Relaxed structures from a DFT study of gaseous AlBr2; name: aluminium dibromide

They can include metastable forms and fragments. An ion may have rearranged or come apart. Learned potentials proposed many of the starting structures.

The neutral form of AlBr2 (1 Al and 2 Br atoms, doublet), relaxed in ωB97X-D3(BJ):
3
pbc="F F F"
Al -0.57 -0.294 -0.438
Br -1.026 0.928 1.402
Br 1.596 -0.634 -0.964

The cation of AlBr2 (1 Al and 2 Br atoms, charge +1, singlet), relaxed in ωB97X-D3(BJ):
3
pbc="F F F"
Al -0.003 -0.002 -0.003
Br -1.543 0.823 1.232
Br 1.546 -0.821 -1.229

The anion of AlBr2 (1 Al and 2 Br atoms, charge -1, singlet), relaxed in ωB97X-D3(BJ):
3
pbc="F F F"
Al 0.686 -0.826 -0.052
Br -1.407 -0.392 -1.253
Br 0.721 1.217 1.304
